Relaxed point defects in Rb2In2Te3Se (Fmm2)

Each is one defect in a periodic cell, named by the atoms that it adds and removes. Nearby atoms may have rearranged, and its site needn't be the most stable one. Unless it was free, the lattice is the bulk crystal's, which may come from another functional.

Rb in place of one Se atom (In12Rb13Se5Te18, charge +2, atomic moments summing to 0.6 μB), relaxed in r2SCAN+rVV10:
48
Lattice="-12.2207 0 0 0 0 12.4143 0 10.9345 6.2071" pbc="T T T"
Se -6.109 0.008 2.05
Se -0.005 3.625 2.074
Rb -8.984 1.735 3.056
Rb -3.243 1.743 3.057
Rb -9.147 5.425 3.141
Rb -3.076 5.43 3.137
Te -0.002 0.023 3.739
Te -6.114 3.605 4.115
Te -0.002 7.246 4.177
In 0 2.678 4.696
In -6.115 1.869 6.329
Te -10.059 3.603 6.259
Te -2.158 3.616 6.253
In -6.114 5.432 6.254
Te -8.234 7.278 6.264
Te -3.987 7.269 6.265
In -6.107 9.123 6.333
In -0.008 9.098 6.286
In -12.213 5.493 6.434
Rb -0.01 0.36 7.506
Se -6.114 3.701 8.24
Se 0.001 7.391 8.358
Rb -9.149 5.465 9.312
Rb -3.068 5.471 9.319
Rb -8.977 9.159 9.252
Rb -3.247 9.165 9.265
Rb -8.898 1.943 9.389
Rb -3.329 1.95 9.389
Te -0.004 3.556 10.311
Te -6.11 7.247 10.329
In -12.218 8.394 11.009
Te -10.076 7.246 12.388
Te -2.147 7.273 12.398
In -6.117 1.78 12.51
In 0 1.799 12.506
Te -8.234 3.649 12.484
Te -3.99 3.639 12.488
In -0.012 5.394 12.493
In -6.108 5.49 12.52
In -6.112 9.05 12.501
Te -8.252 10.926 12.511
Te -3.975 10.929 12.516
Se -6.109 7.28 14.458
Rb -8.984 8.959 15.543
Rb -3.24 8.964 15.555
Te -6.113 10.885 16.557
Te -10.089 10.912 18.543
Te -2.139 10.92 18.545

Rb in place of one Te atom (In12Rb13Se6Te17, charge +1), relaxed in r2SCAN+rVV10:
48
Lattice="-12.2207 0 0 0 0 12.4143 0 10.9345 6.2071" pbc="T T T"
Se -6.113 0.053 1.856
Rb -9.015 1.889 3.049
Rb -3.221 1.885 3.046
Te -6.117 3.668 4.068
In -0.002 8.984 6.019
In -12.215 5.352 6.136
In -6.116 9.152 6.129
Te -8.223 0.001 6.181
Te -10.12 3.484 6.171
Te -2.087 3.48 6.161
Te -8.242 7.29 6.163
Te -3.991 7.287 6.159
In -12.21 1.457 6.323
In -6.107 1.891 6.27
In -6.118 5.437 6.252
Te -10.154 10.927 6.333
Te -2.072 10.928 6.329
Se -12.219 7.244 8.031
Se -6.109 3.681 8.208
Se -12.218 0.089 8.733
Rb -9.224 5.474 9.218
Rb -3 5.474 9.202
Rb -8.789 9.093 9.222
Rb -3.436 9.094 9.219
Rb -9.176 1.837 9.295
Rb -3.043 1.832 9.291
Rb -0.013 10.359 9.326
Te 0.001 3.707 10.26
Te -6.112 7.146 10.311
In -6.111 1.817 12.303
Te -10.162 7.52 12.344
Te -2.058 7.528 12.342
In -0.002 1.953 12.42
Te -8.246 3.661 12.385
Te -3.968 3.653 12.386
In -0.005 5.573 12.4
In -6.11 9.041 12.434
Te -3.992 10.929 12.386
In -6.103 5.478 12.559
In -12.216 9.475 12.801
Se -0.002 3.747 14.366
Se -6.107 7.332 14.432
Rb -9.14 5.495 15.427
Rb -3.078 5.487 15.435
Rb -9.182 9.133 15.511
Rb -3.04 9.134 15.508
Te -12.216 7.152 16.352
Te -6.11 10.923 16.368

Rb in place of one Te atom (In12Rb13Se6Te17, charge +3), relaxed in r2SCAN+rVV10:
48
Lattice="-12.2207 0 0 0 0 12.4143 0 10.9345 6.2071" pbc="T T T"
Se -6.204 0.046 2.009
Rb -9.147 1.855 3.049
Rb -3.053 1.8 3.233
Te -6.031 3.638 4.002
Te -8.132 0.005 6.134
In -12.093 1.774 6.187
In -6.005 1.853 6.2
Te -9.944 3.639 6.155
Te -1.971 3.663 6.195
In -6.143 5.342 6.195
Te -8.152 7.313 6.174
Te -3.968 7.329 6.215
In -12.033 5.455 6.262
In -1.241 8.376 6.336
In -6.081 9.204 6.293
Te -2.381 10.929 6.253
Se -12.043 0.023 8.18
Se -5.988 3.656 8.157
Se -12.215 7.233 8.263
Rb -8.892 1.937 9.071
Rb -3.046 1.816 9.171
Rb -2.926 5.444 9.276
Rb -9.09 5.458 9.253
Rb -9.092 9.073 9.28
Rb -3.075 9.128 9.448
Te -6.013 7.227 10.23
Te -12.14 10.894 10.22
Te -12.122 3.491 10.313
In -6.085 1.74 12.436
Te -8.149 3.638 12.382
Te -3.961 3.602 12.381
In -12.046 5.471 12.41
Te -9.95 7.278 12.36
Te -1.98 7.266 12.397
In -12.093 9.146 12.438
In -6.013 9.081 12.376
Te -3.893 10.93 12.423
In -6.127 5.596 12.473
In -1.233 2.546 12.555
Se -5.996 7.347 14.387
Se -0.028 3.765 14.466
Rb -8.934 8.992 15.274
Rb -3.025 9.11 15.38
Rb -9.094 5.47 15.467
Rb -2.968 5.486 15.491
Te -12.134 7.381 16.531
Te -6.137 10.894 16.476
Rb -10.946 10.906 17.78

Rb in place of one Te atom (In12Rb13Se6Te17, charge -1), relaxed in r2SCAN+rVV10:
48
Lattice="-12.2207 0 0 0 0 12.4143 0 10.9345 6.2071" pbc="T T T"
Se -6.249 0.028 1.904
Se -0.175 3.917 2.237
Rb -3.051 1.845 3.029
Rb -9.338 1.955 3.158
Te -6.163 3.623 3.994
Te -8.237 7.365 6.146
In -0.047 1.81 6.176
In -6.08 1.872 6.205
Te -2.196 3.619 6.195
Te -10.196 3.721 6.156
In -6.148 5.426 6.185
In -0.131 5.62 6.203
Te -3.959 7.206 6.177
In -5.955 9.122 6.206
In -11.996 9.268 6.176
Te -2.312 10.914 6.205
Se -12.185 0.028 8.132
Se -6.159 3.662 8.147
Se -0.106 7.256 8.208
Rb -9.15 1.934 9.025
Rb -9.405 5.48 9.24
Rb -3.033 9.076 9.204
Rb -2.968 1.784 9.307
Rb -2.905 5.427 9.273
Rb -9.306 9.007 9.303
Te -6.138 7.222 10.17
Te -0.028 10.894 10.226
Te -12.196 3.432 10.424
Rb -9.021 0.091 12.269
In -6.077 9.043 12.337
Te -8.2 10.917 12.317
In -5.939 1.814 12.369
Te -8.193 3.603 12.364
Te -3.918 3.697 12.378
In -6.085 5.512 12.417
Te -10.188 7.221 12.365
Te -2.183 7.292 12.37
In -0.051 9.119 12.428
Te -3.979 10.928 12.37
In -0.106 5.301 12.488
In -12.048 1.629 12.967
Se -6.151 7.333 14.341
Rb -9.283 9.024 15.291
Rb -9.272 5.47 15.427
Rb -3.139 5.494 15.465
Rb -3.006 9.127 15.49
Te -0.111 7.222 16.367
Te -6.147 10.901 16.392

Rb in place of one Te atom (In12Rb13Se6Te17, charge -3), loosely relaxed in r2SCAN+rVV10:
48
Lattice="-12.2207 0 0 0 0 12.4143 0 10.9345 6.2071" pbc="T T T"
Se -0.15 3.914 2.232
Rb -3.062 1.885 2.934
Rb -9.274 1.936 3.124
Te -0.034 0.035 3.992
Te -6.149 3.589 3.987
Te -10.171 3.724 6.147
Te -8.323 7.291 6.124
In -11.936 9.316 6.068
In -0.027 1.814 6.191
In -6.087 1.854 6.206
Te -2.172 3.628 6.201
In -6.189 5.417 6.185
In -0.101 5.632 6.185
Te -4.01 7.202 6.175
In -6.055 9.099 6.208
Te -2.322 10.878 6.198
Se -6.153 3.636 8.148
Se -0.08 7.323 8.146
Se -12.183 0.109 8.191
Se -6.377 10.585 8.33
Rb -9.098 1.944 9.072
Rb -2.868 5.504 9.219
Rb -3.105 9.109 9.215
Rb -9.381 5.475 9.292
Rb -9.324 8.99 9.309
Rb -3.121 1.839 9.405
Te -6.159 7.208 10.209
Te -12.199 3.445 10.387
Rb -8.896 0.224 12.307
Te -8.268 3.669 12.345
Te -3.68 4.061 12.347
Te -10.198 7.259 12.347
Te -8.218 10.927 12.325
In -6.089 5.431 12.434
Te -2.203 7.267 12.377
In -6.102 9.016 12.366
In -0.111 9.158 12.448
Te -3.982 10.926 12.364
In -5.644 1.72 12.486
In -0.097 5.312 12.473
In -12.041 1.617 12.947
Se -6.182 7.302 14.347
Rb -9.33 9.019 15.304
Rb -9.234 5.467 15.372
Rb -3.151 5.522 15.499
Rb -3.03 9.122 15.472
Te -0.114 7.201 16.324
Te -6.229 10.651 16.261

Rb in place of one Te atom (In12Rb13Se6Te17, charge +2, atomic moments summing to 0.6 μB), relaxed in r2SCAN+rVV10:
48
Lattice="-12.2207 0 0 0 0 12.4143 0 10.9345 6.2071" pbc="T T T"
Se -6.166 0.035 2.003
Rb -9.161 1.834 3.033
Rb -3.054 1.803 3.195
Te -6.049 3.612 3.988
Te -8.146 0.006 6.126
Te -9.934 3.605 6.141
Te -3.902 0 6.219
In -12.098 1.768 6.18
In -6.019 1.857 6.196
Te -1.972 3.653 6.189
In -6.168 5.352 6.189
Te -3.986 7.238 6.219
Te -8.195 7.354 6.153
In -12.013 5.438 6.26
In -6.054 9.177 6.291
Te -2.276 10.933 6.275
In -1.252 8.328 6.379
Se -12.045 0.026 8.179
Se -6.029 3.635 8.159
Se -12.184 7.142 8.298
Rb -8.9 1.923 9.085
Rb -3.039 1.833 9.205
Rb -9.077 5.451 9.245
Rb -2.943 5.446 9.284
Rb -9.108 9.083 9.271
Rb -3.092 9.13 9.421
Te -6.039 7.247 10.224
Te -12.143 10.89 10.211
Te -12.096 3.559 10.275
In -6.052 1.768 12.449
Te -8.189 3.597 12.366
Te -3.976 3.701 12.403
In -12.03 5.486 12.403
Te -9.938 7.302 12.354
Te -1.98 7.28 12.402
In -6.025 9.083 12.376
In -12.091 9.151 12.439
In -1.242 2.594 12.531
In -6.158 5.59 12.479
Se -6.023 7.378 14.395
Se -12.205 3.799 14.457
Rb -8.931 9.005 15.286
Rb -3.014 9.103 15.418
Rb -9.104 5.469 15.465
Rb -2.955 5.486 15.498
Te -12.103 7.358 16.54
Te -6.111 10.904 16.492
Rb -10.967 10.904 17.784

Rb in place of one Te atom (In12Rb13Se6Te17, charge -2, atomic moments summing to 0.6 μB), relaxed in r2SCAN+rVV10:
48
Lattice="-12.2207 0 0 0 0 12.4143 0 10.9345 6.2071" pbc="T T T"
Se -0.159 3.915 2.244
Rb -3.047 1.87 3.005
Rb -9.315 1.955 3.137
Te -6.16 3.602 3.991
Te -10.178 3.726 6.149
Te -8.282 7.336 6.142
In -11.99 9.302 6.092
In -0.036 1.817 6.182
In -6.087 1.863 6.207
Te -2.181 3.634 6.204
In -6.171 5.415 6.193
In -0.11 5.632 6.194
Te -3.982 7.197 6.18
In -6.001 9.105 6.205
Se -12.194 0.062 8.156
Se -6.158 3.639 8.156
Se -0.088 7.31 8.167
Se -6.289 10.82 8.202
Rb -9.129 1.941 9.051
Rb -3.069 9.098 9.203
Rb -3.047 1.811 9.332
Rb -9.391 5.474 9.276
Rb -2.877 5.466 9.259
Rb -9.285 9.009 9.308
Te -6.143 7.223 10.194
Te -0.025 10.923 10.216
Te -12.188 3.431 10.408
Rb -8.975 0.147 12.29
Te -8.214 10.926 12.32
In -5.788 1.757 12.407
Te -8.204 3.603 12.358
Te -3.803 3.848 12.37
In -6.086 5.475 12.44
Te -10.191 7.219 12.353
Te -2.192 7.285 12.369
In -6.095 9.035 12.358
In -0.066 9.13 12.438
Te -3.984 10.926 12.364
In -0.112 5.297 12.483
In -12.066 1.613 12.966
Se -6.169 7.334 14.358
Rb -9.314 9.018 15.299
Rb -9.249 5.467 15.396
Rb -3.149 5.504 15.478
Rb -3.029 9.13 15.484
Te -0.106 7.199 16.331
Te -6.183 10.786 16.325
Te -2.353 10.91 18.606

Rb in place of one In atom (In11Rb13Se6Te18, charge -2), relaxed in r2SCAN+rVV10:
48
Lattice="-12.2207 0 0 0 0 12.4143 0 10.9345 6.2071" pbc="T T T"
Se -6.111 0.007 1.961
Rb -9.214 1.8 2.976
Rb -2.991 1.807 2.97
Te -0.003 0.002 3.997
Te -6.115 3.533 3.996
Te -8.239 0.005 6.176
In -6.107 1.847 6.248
In -0.005 1.81 6.174
Te -10.096 3.644 6.161
Te -2.131 3.647 6.161
In -6.11 5.341 6.205
Te -8.198 7.202 6.153
Te -4.023 7.206 6.152
In -6.112 9.118 6.227
In -0.005 9.175 6.217
Te -9.791 10.576 6.156
Te -2.424 10.601 6.157
In -0.002 5.562 6.28
Se -12.219 0.037 8.128
Se -6.107 3.589 8.209
Se -0.002 7.374 8.176
Rb -9.132 5.469 9.232
Rb -3.097 5.474 9.232
Rb -9.295 1.801 9.328
Rb -2.925 1.796 9.331
Rb -9.176 9.062 9.26
Rb -3.049 9.069 9.26
Te -0.007 3.996 10.013
Te -6.112 7.265 10.244
In -6.115 1.753 12.403
Te -8.232 3.643 12.368
Te -3.997 3.639 12.368
In -0.012 5.412 12.428
Te -10.09 7.333 12.363
Te -2.141 7.347 12.361
In -6.115 9.08 12.407
In 0.001 9.153 12.414
Te -3.983 10.93 12.387
In -6.112 5.507 12.452
Rb -12.2 1.87 12.57
Se -6.113 7.322 14.374
Se -0.013 4.179 14.689
Rb -9.175 9.063 15.438
Rb -3.052 9.068 15.443
Rb -9.185 5.483 15.467
Rb -3.051 5.489 15.468
Te -6.11 10.905 16.428
Te -0.002 7.327 16.505

Rb in place of one In atom (In11Rb13Se6Te18, charge -1, atomic moments summing to 0.6 μB), relaxed in r2SCAN+rVV10:
48
Lattice="-12.2207 0 0 0 0 12.4143 0 10.9345 6.2071" pbc="T T T"
Se -6.104 0.035 1.961
Rb -9.168 1.795 3.002
Rb -3.037 1.807 2.988
Te -12.217 0.008 3.977
Te -6.111 3.573 4.02
Te -2.406 10.52 6.148
Te -8.233 0.013 6.178
Te -3.986 0.003 6.185
In -0.004 1.798 6.169
Te -10.088 3.627 6.156
Te -2.136 3.631 6.156
In -6.115 5.386 6.209
Te -8.217 7.305 6.166
Te -4.014 7.299 6.172
In -0.005 9.066 6.223
In -6.112 9.172 6.223
Te -9.804 10.483 6.156
In -6.106 1.858 6.254
In -0.002 5.508 6.265
Se 0.001 0.038 8.13
Se -6.112 3.631 8.193
Se -0.003 7.295 8.186
Rb -9.13 5.468 9.225
Rb -3.096 5.476 9.22
Rb -9.285 1.798 9.314
Rb -2.933 1.796 9.316
Rb -9.171 9.062 9.315
Rb -3.051 9.064 9.301
Te -0.006 3.956 10.046
Te -6.116 7.261 10.243
In -6.114 1.776 12.398
Te -8.245 3.637 12.37
Te -3.989 3.64 12.376
In -0.014 5.449 12.408
In -6.115 5.506 12.448
Te -10.09 7.339 12.356
Te -2.141 7.358 12.358
In -6.113 9.081 12.404
In -12.217 9.167 12.406
Rb -12.198 1.845 12.647
Se -6.114 7.318 14.369
Se -0.011 4.234 14.689
Rb -9.173 9.064 15.382
Rb -3.051 9.065 15.388
Rb -9.146 5.492 15.458
Rb -3.09 5.497 15.457
Te -6.113 10.928 16.421
Te -0.014 7.255 16.473

In in place of one Se atom (In13Rb12Se5Te18, charge +1), relaxed in r2SCAN+rVV10:
48
Lattice="-12.2207 0 0 0 0 12.4143 0 10.9345 6.2071" pbc="T T T"
Se -6.106 0.028 2.041
Rb -3.019 1.796 3.048
Rb -9.201 1.797 3.058
Te -6.112 3.567 4.049
Te -10.042 3.847 6.13
Te -2.204 3.88 6.121
In -12.219 9.103 6.143
In -0.027 2.189 6.151
In -6.112 5.436 6.17
In 0.001 5.67 6.194
Te -8.222 7.302 6.192
Te -4 7.299 6.201
Te -8.246 0.004 6.257
In -6.098 1.871 6.291
In -6.109 9.161 6.315
In -0.069 0.039 7.924
Se -6.109 3.713 8.178
Se -12.218 7.413 8.157
Rb -9.175 5.478 9.233
Rb -3.044 5.487 9.233
Rb -8.973 1.948 9.267
Rb -3.252 1.962 9.273
Rb -9.187 9.13 9.271
Rb -3.028 9.129 9.269
Te -0.001 3.508 10.127
Te -6.109 7.294 10.26
Te -0.004 10.913 10.546
In 0.001 5.248 12.341
Te -10.043 7.064 12.319
Te -2.171 7.066 12.319
In -12.217 1.821 12.388
Te -8.225 3.631 12.398
Te -4.004 3.627 12.405
In -6.113 5.496 12.429
In -6.115 1.763 12.477
In -12.215 8.755 12.468
In -6.105 9.063 12.453
Te -3.949 10.93 12.471
Se -0.001 3.568 14.355
Se -6.112 7.281 14.388
Rb -9.155 5.437 15.446
Rb -3.068 5.445 15.429
Rb -9.007 8.972 15.462
Rb -3.227 8.969 15.471
Te -0.002 7.347 16.348
Te -6.109 10.895 16.505
Te -10.078 10.927 18.511
Te -2.139 10.928 18.506

In in place of one Se atom (In13Rb12Se5Te18, charge +3), relaxed in r2SCAN+rVV10:
48
Lattice="-12.2207 0 0 0 0 12.4143 0 10.9345 6.2071" pbc="T T T"
Se -6.08 0.013 1.996
Se -12.205 3.555 2.197
Rb -8.895 1.749 3.03
Rb -3.269 1.766 3.053
Rb -9.058 5.482 3.116
Rb -3.088 5.452 3.159
Te -0.036 -0.001 3.749
Te -6.083 3.638 4.14
Te -0.005 7.198 4.244
In -12.072 2.611 4.814
Te -9.973 3.69 6.225
Te -10.076 10.924 6.205
Te -8.233 0.002 6.273
In -6.153 1.913 6.34
Te -2.03 3.568 6.259
In -6.1 5.45 6.298
Te -8.227 7.289 6.251
Te -3.961 7.264 6.285
In -6.089 9.131 6.279
In -0.001 9.137 6.275
In -12.146 5.514 6.486
In -0.962 0.068 6.912
Se -6.103 3.691 8.268
Se -0.014 7.452 8.391
Rb -8.894 9.165 9.228
Rb -9.113 1.864 9.331
Rb -9.08 5.424 9.319
Rb -3.276 9.153 9.264
Rb -3.231 1.904 9.416
Rb -3.07 5.462 9.371
Te -6.093 7.228 10.34
Te -0.003 3.681 10.479
In -12.074 8.364 11.048
Te -2.137 0.003 12.413
In -6.101 1.779 12.448
Te -9.969 7.215 12.396
Te -2.053 7.371 12.441
In -12.21 1.794 12.546
Te -8.229 3.633 12.466
Te -3.971 3.647 12.492
In -6.102 5.472 12.542
In -6.162 9.014 12.5
Te -4.015 10.926 12.482
In -12.173 5.431 12.655
Se -6.107 7.293 14.466
Rb -9.13 9.044 15.514
Rb -3.192 9.016 15.601
Te -6.133 10.891 16.501

In in place of one Se atom (In13Rb12Se5Te18, charge -1), loosely relaxed in r2SCAN+rVV10:
48
Lattice="-12.2207 0 0 0 0 12.4143 0 10.9345 6.2071" pbc="T T T"
Se -6.126 0.028 2.029
Rb -9.282 1.807 3.013
Rb -2.922 1.821 3.087
Te -6.095 3.571 3.982
Te -2.123 3.685 6.134
Te -9.966 3.783 6.071
In -6.12 5.425 6.121
In -12.198 5.477 6.144
In -0.066 9.062 6.125
In -6.09 1.864 6.22
Te -8.226 7.297 6.15
Te -4.001 7.284 6.172
Te -2.208 10.925 6.207
In -6.114 9.151 6.306
In -12.076 1.745 6.419
Se -6.107 3.704 8.128
Se -12.215 7.313 8.078
In -0.162 0.17 8.925
Rb -8.978 1.956 9.165
Rb -9.254 5.499 9.211
Rb -2.958 5.498 9.219
Rb -9.26 9.123 9.226
Rb -3.306 1.953 9.26
Rb -2.948 9.104 9.287
Te -0.032 3.474 10.151
Te -6.097 7.274 10.193
Te -12.196 10.885 10.286
In 0 5.411 12.28
Te -10.083 7.204 12.297
Te -2.115 7.229 12.331
In -0.059 1.845 12.445
Te -8.235 3.63 12.351
Te -4.006 3.631 12.396
In -6.118 5.502 12.384
In -6.091 9.058 12.383
Te -8.219 10.93 12.38
Te -3.956 10.923 12.443
In -6.121 1.764 12.469
In -12.181 9.229 12.729
Se -12.219 3.688 14.314
Se -6.113 7.285 14.342
Rb -9.182 5.448 15.365
Rb -3.025 5.423 15.428
Rb -9.051 8.981 15.395
Rb -3.194 8.984 15.449
Te -0.005 7.277 16.353
Te -6.142 10.897 16.487
Te -10.137 10.914 18.455

In in place of one Se atom (In13Rb12Se5Te18, charge +2, atomic moments summing to 0.6 μB), relaxed in r2SCAN+rVV10:
48
Lattice="-12.2207 0 0 0 0 12.4143 0 10.9345 6.2071" pbc="T T T"
Se -6.077 0.017 2.016
Se -12.214 3.63 2.152
Rb -8.925 1.761 3.055
Rb -3.223 1.775 3.076
Rb -9.095 5.473 3.122
Rb -3.052 5.441 3.163
Te 0.001 0.026 3.844
Te -6.08 3.644 4.131
Te -0.004 7.216 4.224
In -12.059 2.679 4.794
Te -9.92 3.711 6.249
Te -8.219 7.311 6.246
Te -10.096 10.923 6.221
Te -2.129 10.932 6.217
Te -8.235 0.001 6.265
In -6.156 1.913 6.334
Te -2.074 3.54 6.287
In -6.105 5.455 6.292
Te -3.966 7.274 6.278
In -6.086 9.144 6.289
In -0.006 9.1 6.304
In -12.157 5.486 6.476
In -0.942 0.125 6.891
Se -6.105 3.697 8.263
Se 0 7.387 8.389
Rb -9.121 1.862 9.339
Rb -9.108 5.443 9.324
Rb -8.921 9.158 9.257
Rb -3.236 9.155 9.284
Rb -3.216 1.889 9.41
Rb -3.043 5.462 9.357
Te -6.087 7.222 10.336
Te -0.011 3.625 10.4
In -12.103 8.343 11.038
Te -9.977 7.19 12.39
In -6.1 1.775 12.459
Te -8.224 3.626 12.461
Te -3.972 3.638 12.499
In -6.099 5.471 12.54
Te -2.085 7.333 12.451
In -6.163 9.013 12.499
Te -4.029 10.925 12.473
In -12.218 1.825 12.552
In -12.19 5.409 12.583
Se -6.104 7.285 14.466
Rb -9.15 9.041 15.514
Rb -3.161 9.017 15.584
Te -6.139 10.894 16.502

In in place of one Te atom (In13Rb12Se6Te17, charge +1), loosely relaxed in r2SCAN+rVV10:
48
Lattice="-12.2207 0 0 0 0 12.4143 0 10.9345 6.2071" pbc="T T T"
In -10.873 0.017 0.743
Se -6.149 0.012 1.916
Rb -3.093 1.779 2.988
Rb -9.009 1.881 3.127
Te -6.074 3.622 4.057
In -12.135 1.769 6.053
Te -2.135 3.494 6.099
Te -10.045 3.63 6.143
Te -4 7.27 6.144
In -0.049 5.342 6.199
In -6.134 5.425 6.223
Te -8.262 7.298 6.169
In -0.008 8.682 6.188
In -6.11 9.126 6.201
In -6.049 1.856 6.259
Se -12.135 0.033 8.019
Se -6.105 3.666 8.183
Se -0.137 7.029 8.203
Rb -9.147 1.861 9.226
Rb -3.09 5.392 9.21
Rb -9.173 5.462 9.244
Rb -3.072 9.115 9.157
Rb -2.991 1.793 9.258
Rb -8.95 9.057 9.316
Te -12.107 10.89 10.004
Te -6.059 7.214 10.242
Te -0.005 3.696 10.284
Te -2.125 7.441 12.29
In -12.131 9.172 12.312
Te -1.889 0.016 12.354
In -6.116 1.779 12.371
Te -8.254 3.622 12.377
Te -3.989 3.621 12.363
In -0.022 5.613 12.376
Te -10.025 7.328 12.351
In -6.051 9.054 12.391
Te -8.17 10.923 12.412
Te -3.939 10.92 12.367
In -6.113 5.485 12.457
In -0.077 2.307 12.681
Se -6.103 7.317 14.369
Se -0.117 4.117 14.557
Rb -9.061 5.496 15.441
Rb -3.2 5.521 15.408
Rb -9.212 9.097 15.476
Rb -2.993 9.12 15.459
Te -0.034 7.065 16.344
Te -6.136 10.889 16.423

In in place of one Te atom (In13Rb12Se6Te17, charge +3), relaxed in r2SCAN+rVV10:
48
Lattice="-12.2207 0 0 0 0 12.4143 0 10.9345 6.2071" pbc="T T T"
Se -6.105 0.068 1.966
Rb -9.118 1.851 2.987
Rb -2.999 1.833 3.165
Te -6.025 3.584 4
In -1.327 8.284 5.949
Te -3.924 0.009 6.148
Te -1.945 3.722 6.145
In -11.961 5.478 6.131
Te -8.182 0.01 6.21
In -12.088 1.831 6.212
In -6.052 1.838 6.232
Te -9.9 3.63 6.168
In -6.17 5.301 6.172
Te -8.132 7.308 6.196
Te -4.007 7.318 6.179
In -6.093 9.239 6.237
In -11.414 10.409 7.204
Se -12.177 7.463 8.016
Se -12.139 0.053 8.134
Se -6.005 3.654 8.165
Rb -3.036 1.837 9.099
Rb -2.93 5.489 9.223
Rb -9.074 1.833 9.29
Rb -9 5.456 9.285
Rb -8.889 9.104 9.347
Rb -3.062 9.145 9.363
Te -12.104 3.669 10.156
Te -12.129 10.894 10.218
Te -5.96 7.242 10.254
In -1.02 2.487 12.343
Te -3.876 3.584 12.328
Te -1.99 7.279 12.325
In -6.039 1.765 12.382
Te -8.088 3.673 12.38
In -12.031 5.506 12.374
Te -9.94 7.332 12.4
In -6.053 9.092 12.404
In -6.028 5.579 12.481
In -12.112 9.137 12.468
Se -12.217 3.711 14.352
Se -6.015 7.354 14.398
Rb -3.085 9.116 15.27
Rb -8.978 5.511 15.45
Rb -3.059 5.456 15.412
Rb -9.159 9.138 15.524
Te -12.173 7.203 16.266
Te -6.098 10.91 16.423
Te -2.27 10.929 18.599

In in place of one Te atom (In13Rb12Se6Te17, charge +5), loosely relaxed in r2SCAN+rVV10:
48
Lattice="-12.2207 0 0 0 0 12.4143 0 10.9345 6.2071" pbc="T T T"
Se -6.016 0.038 2.036
Se -12.183 3.759 2.247
Rb -9.114 1.789 2.946
Rb -3.119 1.792 3.306
Te -6.038 3.626 4.019
In -12.097 1.936 5.983
Te -8.231 0.003 6.131
Te -1.888 3.873 6.144
Te -3.96 0.002 6.229
In -6.091 1.835 6.205
Te -9.861 3.637 6.169
In -6.12 5.303 6.226
Te -8.069 7.298 6.203
Te -3.924 7.308 6.198
In -6.024 9.21 6.309
In -11.852 5.515 6.476
In -1.281 8.293 6.58
Se -12.205 0.008 7.915
Se -6.007 3.624 8.179
Se -12.154 7.223 8.468
Rb -3.141 1.931 9.051
Rb -8.812 1.853 9.216
Rb -9.057 9.122 9.179
Rb -8.985 5.408 9.296
Rb -2.96 5.426 9.26
Rb -3.139 9.123 9.539
Te -12.162 10.879 10.206
Te -6.024 7.239 10.251
Te -12.019 3.072 10.449
In -12.08 8.961 12.245
Te -2.214 0.009 12.32
Te -8.08 3.638 12.421
Te -3.934 3.634 12.363
Te -1.878 7.043 12.376
Te -9.846 7.265 12.38
In -6.093 9.098 12.384
In -6.031 1.731 12.461
In -6.122 5.63 12.504
In -11.838 5.374 12.6
In -1.291 2.658 12.779
Se -6.015 7.372 14.409
Rb -3.131 9.008 15.258
Rb -8.841 9.076 15.417
Rb -9.005 5.518 15.517
Rb -3.002 5.51 15.479
Te -5.997 10.898 16.502
Te -12.013 7.912 16.671
In -0.014 10.922 16.719

In in place of one Te atom (In13Rb12Se6Te17, charge -1), relaxed in r2SCAN+rVV10:
48
Lattice="-12.2207 0 0 0 0 12.4143 0 10.9345 6.2071" pbc="T T T"
Se -6.352 0.029 1.833
Se -0.089 3.886 2.211
Rb -3.044 1.832 3.015
Rb -9.2 1.9 3.091
Te -6.111 3.633 4.006
Te -8.278 7.3 6.127
In -6.144 9.155 6.121
Te -3.931 0.001 6.164
In -12.181 1.791 6.205
In -6.039 1.879 6.213
Te -2.119 3.601 6.197
Te -10.104 3.689 6.167
In -6.138 5.443 6.192
In -0.044 5.552 6.227
Te -4.021 7.296 6.184
Te -2.052 10.918 6.236
In -11.915 9.15 6.344
Se -12.109 0.019 8.164
Se -6.073 3.675 8.152
Se -0.046 7.197 8.254
Rb -9.002 1.905 9.077
Rb -9.208 9.047 9.242
Rb -3.005 9.078 9.215
Rb -2.907 1.785 9.341
Rb -2.937 5.418 9.275
Rb -9.293 5.469 9.251
Te -6.096 7.235 10.188
Te -12.194 10.91 10.24
Te -12.137 3.449 10.431
In -9.718 0.123 12.105
In -6.117 1.795 12.29
Te -8.247 3.645 12.345
In -6.038 9.055 12.349
Te -8.154 10.929 12.301
Te -3.996 3.649 12.387
In -6.122 5.51 12.437
Te -10.098 7.243 12.366
Te -2.097 7.304 12.385
In -12.18 9.135 12.444
In -0.019 5.35 12.471
In -11.985 1.76 12.936
Se -6.08 7.349 14.353
Rb -9.11 9.064 15.341
Rb -9.205 5.468 15.434
Rb -3.084 5.505 15.489
Rb -2.921 9.138 15.509
Te -5.997 10.908 16.329
Te -0.003 7.276 16.467

In in place of one Te atom (In13Rb12Se6Te17, charge -3), loosely relaxed in r2SCAN+rVV10:
48
Lattice="-12.2207 0 0 0 0 12.4143 0 10.9345 6.2071" pbc="T T T"
Rb -3.08 1.787 2.916
Rb -9.147 1.889 2.989
Te -12.175 0.052 3.993
Te -6.109 3.634 3.997
Te -8.156 0.014 6.124
Te -10.114 3.668 6.135
Te -8.172 7.344 6.14
Te -3.919 0.004 6.168
In -12.21 1.792 6.207
In -6.027 1.874 6.2
Te -2.137 3.622 6.178
In -6.102 5.449 6.179
Te -3.904 7.189 6.155
In -5.942 9.165 6.221
Te -1.913 10.898 6.19
In -0.05 5.555 6.262
In -11.764 9.185 6.453
Se -6.062 3.675 8.134
Se -12.125 0.081 8.19
Se -0.04 7.169 8.298
Se -5.972 10.64 8.364
Rb -8.963 1.975 9.146
Rb -9.281 5.536 9.173
Rb -2.945 9.048 9.19
Rb -3.038 5.397 9.347
Rb -9.12 9.108 9.253
Rb -2.996 1.779 9.37
Te -6.075 7.24 10.218
Te -12.218 3.57 10.327
In -9.648 0.167 12.03
Te -8.58 4.079 12.333
Te -10.093 7.256 12.337
Te -4.297 3.418 12.374
In -0.061 5.421 12.408
In -6.178 5.452 12.43
Te -2.152 7.359 12.373
In -6.031 9.047 12.377
In -12.156 9.177 12.43
In -6.77 1.551 12.487
In -11.89 1.836 12.759
Se -6.046 7.306 14.342
Se -0.107 3.875 14.525
Rb -9.074 9.064 15.337
Rb -3.08 5.464 15.372
Rb -9.227 5.508 15.509
Rb -2.872 9.131 15.514
Te -5.963 10.748 16.323
Te -12.18 7.314 16.535
